Relaxed surfaces of NiPt2Sn6 (P-3m1)

Miller indices refer to the conventional cell with roughly a = 4.5 Å, c = 11.1 Å. A slab's termination, or an adsorbate's site, needn't be the most stable one. Unless it was free, the lattice is the bulk crystal's, which may come from another functional.

A (0001) slab (1 Ni, 2 Pt and 6 Sn atoms), relaxed in RPBE:
9
Lattice="4.6189 0 0 -2.3094 4.0001 0 0 0 23.6461" pbc="T T F"
Sn 0 2.667 7.141
Pt 2.309 1.333 8.184
Sn 0 0 9.072
Sn 2.309 1.333 10.976
Ni 0 0 11.823
Sn 0 2.667 12.671
Sn 0 0 14.574
Pt 0 2.667 15.463
Sn 2.309 1.333 16.505

A (0001) slab with C added as an adsorbate (1 C, 3 Ni, 6 Pt and 18 Sn atoms), relaxed in RPBE with the first 18 atoms held:
28
Lattice="0 8.0001 0 -6.9283 4.0001 0 0 0 23.6461" pbc="T T F"
Sn -4.619 2.667 5.891
Sn 0 2.667 5.891
Sn -2.309 6.667 5.891
Pt -2.309 1.333 6.934
Pt -4.619 5.333 6.934
Pt 0 5.333 6.934
Sn 0 0 7.822
Sn -2.309 4 7.822
Sn -4.619 8 7.822
Sn -2.309 1.333 9.726
Sn -4.619 5.333 9.726
Sn 0 5.333 9.726
Ni 0 0 10.573
Ni -2.309 4 10.573
Ni -4.619 8 10.573
Sn -4.619 2.667 11.421
Sn 0 2.667 11.421
Sn -2.309 6.667 11.421
Sn -2.373 4.026 13.341
Sn -4.555 8.026 13.341
Sn 0 7.887 13.385
Pt 0 2.952 14.161
Pt -2.348 6.639 14.236
Pt -4.581 10.64 14.236
C 0 1.311 15.263
Sn 0 5.431 15.405
Sn -4.689 5.075 15.668
Sn -2.239 9.075 15.668

A (0001) slab with C added as an adsorbate (1 C, 3 Ni, 6 Pt and 18 Sn atoms), relaxed in RPBE with the first 18 atoms held:
28
Lattice="0 8.0001 0 -6.9283 4.0001 0 0 0 23.6461" pbc="T T F"
Sn -4.619 2.667 5.891
Sn 0 2.667 5.891
Sn -2.309 6.667 5.891
Pt -2.309 1.333 6.934
Pt -4.619 5.333 6.934
Pt 0 5.333 6.934
Sn 0 0 7.822
Sn -2.309 4 7.822
Sn -4.619 8 7.822
Sn -2.309 1.333 9.726
Sn -4.619 5.333 9.726
Sn 0 5.333 9.726
Ni 0 0 10.573
Ni -2.309 4 10.573
Ni -4.619 8 10.573
Sn -4.619 2.667 11.421
Sn 0 2.667 11.421
Sn -2.309 6.667 11.421
Sn -0.098 7.965 13.229
Sn -2.164 4.016 13.405
Sn -4.52 8.121 13.35
Pt -4.67 2.901 14.22
Pt -6.621 6.474 14.255
Pt -2.223 6.701 14.254
C -5.326 4.773 14.671
Sn -2.309 1.41 15.318
Sn -6.835 9.255 15.35
Sn -4.272 6.122 16.047

A (0001) slab with C added as an adsorbate (1 C, 3 Ni, 6 Pt and 18 Sn atoms), relaxed in RPBE with the first 18 atoms held:
28
Lattice="0 8.0001 0 -6.9283 4.0001 0 0 0 23.6461" pbc="T T F"
Sn -4.619 2.667 5.891
Sn 0 2.667 5.891
Sn -2.309 6.667 5.891
Pt -2.309 1.333 6.934
Pt -4.619 5.333 6.934
Pt 0 5.333 6.934
Sn 0 0 7.822
Sn -2.309 4 7.822
Sn -4.619 8 7.822
Sn -2.309 1.333 9.726
Sn -4.619 5.333 9.726
Sn 0 5.333 9.726
Ni 0 0 10.573
Ni -2.309 4 10.573
Ni -4.619 8 10.573
Sn -4.619 2.667 11.421
Sn 0 2.667 11.421
Sn -2.309 6.667 11.421
Sn -2.323 4.008 13.356
Sn -4.606 8.008 13.356
Sn 0 7.985 13.356
Pt 0 2.667 14.205
Pt -4.619 2.667 14.251
Pt -2.309 6.667 14.251
Sn -4.55 5.294 15.496
Sn 0 5.412 15.496
Sn -2.378 9.294 15.496
C 0 2.667 16.09

A (0001) slab (3 Ni, 6 Pt and 18 Sn atoms), relaxed in RPBE with the first 18 atoms held:
27
Lattice="0 8.0001 0 -6.9283 4.0001 0 0 0 23.6461" pbc="T T F"
Sn -4.619 2.667 5.891
Sn 0 2.667 5.891
Sn -2.309 6.667 5.891
Pt -2.309 1.333 6.934
Pt -4.619 5.333 6.934
Pt 0 5.333 6.934
Sn 0 0 7.822
Sn -2.309 4 7.822
Sn -4.619 8 7.822
Sn -2.309 1.333 9.726
Sn -4.619 5.333 9.726
Sn 0 5.333 9.726
Ni 0 0 10.573
Ni -2.309 4 10.573
Ni -4.619 8 10.573
Sn -4.619 2.667 11.421
Sn 0 2.667 11.421
Sn -2.309 6.667 11.421
Sn -2.31 3.999 13.327
Sn -4.619 7.999 13.327
Sn 0 7.999 13.326
Pt 0 2.666 14.214
Pt -2.309 6.666 14.214
Pt -4.619 10.666 14.214
Sn -4.619 5.332 15.27
Sn 0 5.333 15.269
Sn -2.31 9.332 15.27

A (0001) slab with CH3 added as an adsorbate (1 C, 3 H, 3 Ni, 6 Pt and 18 Sn atoms), relaxed in RPBE with the first 18 atoms held:
31
Lattice="0 8.0001 0 -6.9283 4.0001 0 0 0 23.6461" pbc="T T F"
Sn -4.619 2.667 5.891
Sn 0 2.667 5.891
Sn -2.309 6.667 5.891
Pt -2.309 1.333 6.934
Pt -4.619 5.333 6.934
Pt 0 5.333 6.934
Sn 0 0 7.822
Sn -2.309 4 7.822
Sn -4.619 8 7.822
Sn -2.309 1.333 9.726
Sn -4.619 5.333 9.726
Sn 0 5.333 9.726
Ni 0 0 10.573
Ni -2.309 4 10.573
Ni -4.619 8 10.573
Sn -4.619 2.667 11.421
Sn 0 2.667 11.421
Sn -2.309 6.667 11.421
Sn -2.285 3.985 13.333
Sn -4.619 8.027 13.331
Sn -0.025 7.985 13.333
Pt -4.619 2.677 14.212
Pt -6.917 6.659 14.216
Pt -2.321 6.659 14.216
Sn -4.619 5.331 15.231
Sn -6.928 9.331 15.294
Sn -2.31 9.331 15.294
C -4.619 5.296 17.449
H -5.518 4.77 17.788
H -3.719 4.77 17.788
H -4.619 6.328 17.818
